Relaxed crystal structures

Na3Ti2Si2O8(PO4) (Cc), relaxed in r2SCAN:
{"group": "Cc", "cell": {"a": 15.24, "b": 8.807, "c": 8.804, "beta": 125}, "sites": [["Na", "4a", 0, 0.0679, 0], ["Na", "4a", 0.082, 0.2696, 0.7777], ["Na", "4a", 0.3225, 0.1196, 1.027], ["Ti", "4a", 0.2206, 0.2476, 0.218], ["Ti", "4a", 0.4298, 0.2403, 0.8426], ["Si", "4a", 0.1809, 0.1089, 0.5371], ["Si", "4a", 0.4686, 0.1055, 0.5203], ["P", "4a", 0.3252, 0.4632, 1.0355], ["O", "4a", 0.0732, 0.3155, 1.0518], ["O", "4a", 0.0736, 0.1753, 0.5084], ["O", "4a", 0.1741, 0.0767, 1.0403], ["O", "4a", 0.192, 0.1423, 0.3658], ["O", "4a", 0.2422, 0.3604, 1.0291], ["O", "4a", 0.2693, 0.4309, 0.3667], ["O", "4a", 0.2849, 0.1758, 0.7275], ["O", "4a", 0.3663, 0.1771, 0.3304], ["O", "4a", 0.3878, 0.4415, 0.7139], ["O", "4a", 0.4093, 0.3639, 1.0371], ["O", "4a", 0.4538, 0.1478, 0.686], ["O", "4a", 0.4727, 0.0778, 1.0198]]}

Ba2TiSi2O8 (P4bm), relaxed in r2SCAN:
{"group": "P4bm", "cell": {"a": 8.552, "c": 5.215}, "sites": [["Ba", "4c", 0.3269, 0.8269, 0], ["Ti", "2a", 0, 0, 0.5405], ["Si", "4c", 0.1281, 0.6281, 0.517], ["O", "2b", 0, 0.5, 0.6328], ["O", "4c", 0.1264, 0.6264, 0.2118], ["O", "8d", 0.2927, 0.5772, 0.6484], ["O", "2a", 0, 0, 0.2169]]}

Ba2TiSi2O8 (P4bm), relaxed in PBEsol:
{"group": "P4bm", "cell": {"a": 8.53, "c": 5.177}, "sites": [["Ba", "4c", 0.3271, 0.8271, 0], ["Ti", "2a", 0, 0, 0.5452], ["Si", "4c", 0.1286, 0.6286, 0.5196], ["O", "2b", 0, 0.5, 0.6387], ["O", "4c", 0.1267, 0.6267, 0.2107], ["O", "8d", 0.2935, 0.5774, 0.6553], ["O", "2a", 0, 0, 0.2194]]}

CaTiGeO5 (Cc), relaxed in r2SCAN:
{"group": "Cc", "cell": {"a": 6.672, "b": 8.881, "c": 7.149, "beta": 113.78}, "sites": [["Ca", "4a", 0, 0.174, 0.257], ["Ti", "4a", 0.5009, 0.0025, 0.5139], ["Ge", "4a", 0.0005, 0.1817, 0.7555], ["O", "4a", 0.502, 0.0674, 0.7551], ["O", "4a", 0.191, 0.0574, 0.9253], ["O", "4a", 0.8104, 0.9421, 0.0838], ["O", "4a", 0.3949, 0.2093, 0.3991], ["O", "4a", 0.606, 0.7919, 0.6128]]}

NaCaTi2SiO6(PO4) (C2), relaxed in r2SCAN:
{"group": "C2", "cell": {"a": 6.617, "b": 8.643, "c": 7.025, "beta": 114.36}, "sites": [["Na", "2a", 0, 0, 0], ["Ca", "2b", 0, 0.3425, 0.5], ["Ti", "4c", 0.0102, 0.6757, 0.2529], ["Si", "2b", 0, 0.9891, 0.5], ["P", "2a", 0, 0.3484, 0], ["O", "2a", 0, 0.7374, 0], ["O", "2b", 0, 0.6003, 0.5], ["O", "4c", 0.0879, 0.4499, 0.8683], ["O", "4c", 0.1056, 0.8806, 0.374], ["O", "4c", 0.1827, 0.2423, 0.1523], ["O", "4c", 0.1855, 0.1076, 0.6575]]}

NaCaTi2VSiO10 (P1), relaxed in r2SCANh:
{"group": "P1", "cell": {"a": 5.501, "b": 5.501, "c": 7.102, "alpha": 104.34, "beta": 104.35, "gamma": 104.93}, "sites": [["Ca", "1a", 0.829, 0.171, 0.255], ["Na", "1a", 0.1801, 0.8199, 0.7568], ["Ti", "1a", 0.4811, 0.4862, 0.5053], ["Ti", "1a", 0.5206, 0.5156, 0.0207], ["V", "1a", 0.8285, 0.1725, 0.7533], ["Si", "1a", 0.1871, 0.8143, 0.2547], ["O", "1a", 0.4426, 0.5581, 0.7528], ["O", "1a", 0.5721, 0.4287, 0.2523], ["O", "1a", 0.1414, 0.2528, 0.9133], ["O", "1a", 0.747, 0.8604, 0.5907], ["O", "1a", 0.8102, 0.3757, 0.6059], ["O", "1a", 0.628, 0.1894, 0.9026], ["O", "1a", 0.2525, 0.1153, 0.4076], ["O", "1a", 0.8864, 0.7488, 0.1], ["O", "1a", 0.1908, 0.6015, 0.3791], ["O", "1a", 0.3996, 0.8089, 0.1298]]}

Na2TiSi4O11 (I4), relaxed in r2SCAN:
{"group": "I4", "cell": {"a": 10.714, "c": 7.95}, "sites": [["Na", "8c", 0.1849, 0.1293, 0.5], ["Ti", "2a", 0, 0, 0.2222], ["Ti", "2a", 0, 0, 0.7381], ["Si", "8c", 0.0143, 0.3081, 0.1973], ["Si", "8c", 0.0133, 0.3078, 0.8149], ["O", "2a", 0, 0, 0.0086], ["O", "2a", 0, 0, 0.5188], ["O", "8c", 0.9609, 0.3036, 0.0064], ["O", "8c", 0.0501, 0.1759, 0.2739], ["O", "8c", 0.056, 0.1775, 0.7401], ["O", "8c", 0.1359, 0.401, 0.1973], ["O", "8c", 0.1312, 0.4051, 0.8151]]}

NaCaTi2VSiO10 (P21), relaxed in r2SCAN:
{"group": "P2_1", "cell": {"a": 6.716, "b": 8.745, "c": 7.122, "beta": 113.99}, "sites": [["Ca", "2a", 0.7509, 0.171, -0.0036], ["Na", "2a", 0.7505, 0.8201, 0.4945], ["Ti", "2a", 0.2325, 0.0023, 0.2516], ["Ti", "2a", 0.2674, 0.9976, 0.7671], ["V", "2a", 0.7495, 0.172, 0.4988], ["Si", "2a", 0.7498, 0.8135, -0.0012], ["O", "2a", 0.2486, 0.0579, 0.4996], ["O", "2a", 0.2504, 0.928, 0.9996], ["O", "2a", 0.9464, 0.0562, 0.6613], ["O", "2a", 0.5523, 0.0557, 0.3374], ["O", "2a", 0.3427, 0.7826, 0.3527], ["O", "2a", 0.1572, 0.781, 0.6496], ["O", "2a", 0.9324, 0.9312, 0.1534], ["O", "2a", 0.5668, 0.9314, 0.8448], ["O", "2a", 0.1455, 0.2053, 0.1253], ["O", "2a", 0.3548, 0.2049, 0.8767]]}

BaTiSi3O9 (P-6c2), relaxed in r2SCAN:
{"group": "P-6c2", "cell": {"a": 6.653, "c": 9.797}, "sites": [["Ba", "2e", "2/3", "1/3", 0], ["Ti", "2c", "1/3", "2/3", 0], ["Si", "6k", 0.0704, 0.289, 0.25], ["O", "6k", 0.2543, 0.1932, 0.25], ["O", "12l", 0.0877, 0.4302, 0.1131]]}

Na2Sr2Ti4VSi2O16(PO4) (Pc), relaxed in r2SCAN:
{"group": "Pc", "cell": {"a": 10.721, "b": 6.333, "c": 13.043, "beta": 90.35}, "sites": [["Sr", "2a", 0.675, 0.5138, 0.378], ["Sr", "2a", 0.1752, 0.9861, 0.6643], ["Na", "2a", 0.9295, 0.5497, 0.1271], ["Na", "2a", 0.4126, -0.0698, 0.9226], ["Ti", "2a", 0.9582, 0.2421, 0.3922], ["Ti", "2a", 0.4554, 0.2689, 0.654], ["Ti", "2a", 0.7008, 0.0047, 0.2729], ["Ti", "2a", 0.2015, 0.4944, 0.7788], ["V", "2a", 0.6931, 0.0732, 0.5265], ["P", "2a", 0.1928, 0.4226, 0.5242], ["Si", "2a", 0.4447, 0.2381, 0.2072], ["Si", "2a", 0.9482, 0.2517, 0.8411], ["O", "2a", 0.8155, 0.2363, 0.5154], ["O", "2a", 0.5649, 0.2369, 0.5261], ["O", "2a", 0.6758, 0.91, 0.4229], ["O", "2a", 0.7076, 0.9177, 0.6327], ["O", "2a", 0.3029, 0.2722, 0.5387], ["O", "2a", 0.0752, 0.28, 0.5178], ["O", "2a", 0.1753, 0.5738, 0.616], ["O", "2a", 0.208, 0.5533, 0.4253], ["O", "2a", 0.3126, 0.7073, 0.2438], ["O", "2a", 0.8092, 0.7866, 0.8114], ["O", "2a", 0.5735, 0.7716, 0.2489], ["O", "2a", 0.0683, 0.7202, 0.7915], ["O", "2a", 0.4142, 0.0361, 0.1351], ["O", "2a", 0.9166, 0.455, 0.9118], ["O", "2a", 0.4726, 0.4404, 0.1369], ["O", "2a", -0.0234, 0.0498, 0.9123], ["O", "2a", 0.3171, 0.27, 0.2762], ["O", "2a", 0.8233, 0.2202, 0.7684], ["O", "2a", 0.5563, 0.2006, 0.2915], ["O", "2a", 0.0628, 0.2905, 0.7604]]}

Na2Sr2Ti4VSi2O16(PO4) (P1), relaxed in r2SCAN:
{"group": "P1", "cell": {"a": 7.862, "b": 7.862, "c": 6.722, "alpha": 86.86, "beta": 86.83, "gamma": 68.29}, "sites": [["Sr", "1a", 0.4585, 0.7965, 0.3725], ["Sr", "1a", 0.9681, 0.3064, 0.8644], ["Na", "1a", 0.0626, 0.7026, 0.1181], ["Na", "1a", 0.5544, 0.2103, 0.6189], ["Ti", "1a", 0.2541, 0.2638, 0.2408], ["Ti", "1a", 0.7535, 0.7627, 0.7297], ["Ti", "1a", 0.0107, 0.0119, 0.5046], ["Ti", "1a", 0.5095, 0.5113, -0.007], ["V", "1a", 0.7055, 0.057, 0.1199], ["P", "1a", 0.2011, 0.562, 0.6201], ["Si", "1a", 0.819, 0.4436, 0.3666], ["Si", "1a", 0.3192, 0.944, 0.8735], ["O", "1a", 0.3218, 0.4399, 0.1207], ["O", "1a", 0.8167, 0.945, 0.6195], ["O", "1a", 0.1939, 0.0695, 0.3783], ["O", "1a", 0.6914, 0.5672, 0.8625], ["O", "1a", 0.9063, 0.02, 0.2297], ["O", "1a", 0.7404, 0.8557, 0.0101], ["O", "1a", 0.5258, 0.1008, 0.2933], ["O", "1a", 0.6634, 0.2364, 0.9468], ["O", "1a", 0.3817, 0.532, 0.7221], ["O", "1a", 0.2281, 0.3815, 0.5185], ["O", "1a", 0.0372, 0.6014, 0.7737], ["O", "1a", 0.164, 0.7254, 0.4664], ["O", "1a", 0.2832, 0.1304, 0.993], ["O", "1a", 0.7799, 0.6328, 0.4832], ["O", "1a", 0.1291, 0.9829, 0.7585], ["O", "1a", 0.632, 0.4796, 0.2478], ["O", "1a", 0.9935, 0.4059, 0.2087], ["O", "1a", 0.4916, 0.9066, 0.7121], ["O", "1a", 0.8567, 0.2703, 0.527], ["O", "1a", 0.3574, 0.7685, 0.0302]]}

Na2Sr2Ti4VSi2O16(PO4) (C2), relaxed in r2SCAN:
{"group": "C2", "cell": {"a": 6.733, "b": 8.855, "c": 12.95, "beta": 94.8}, "sites": [["Na", "4c", 0.2433, 0, 0.7434], ["Sr", "2a", 0, 0.8489, 0], ["Sr", "2b", 0, 0.3392, 0.5], ["Ti", "4c", 0.0972, 0.1777, 0.1343], ["Ti", "4c", 0.1001, 0.6722, 0.6319], ["V", "2a", 0, 0.4932, 0], ["Si", "4c", 0.2464, 0.8629, 0.2496], ["P", "2b", 0, 0.9866, 0.5], ["O", "2a", 0, 0.12, 0], ["O", "2b", 0, 0.6121, 0.5], ["O", "4c", 0.0815, 0.9689, 0.1843], ["O", "4c", 0.0865, 0.4655, 0.6838], ["O", "4c", 0.1072, 0.0894, 0.4265], ["O", "4c", 0.1195, 0.6085, 0.921], ["O", "4c", 0.1446, 0.7458, 0.3278], ["O", "4c", 0.1533, 0.8848, 0.564], ["O", "4c", 0.1539, 0.2512, 0.8327], ["O", "4c", 0.1683, 0.383, 0.0737], ["O", "4c", 0.2376, 0.2403, 0.2565]]}
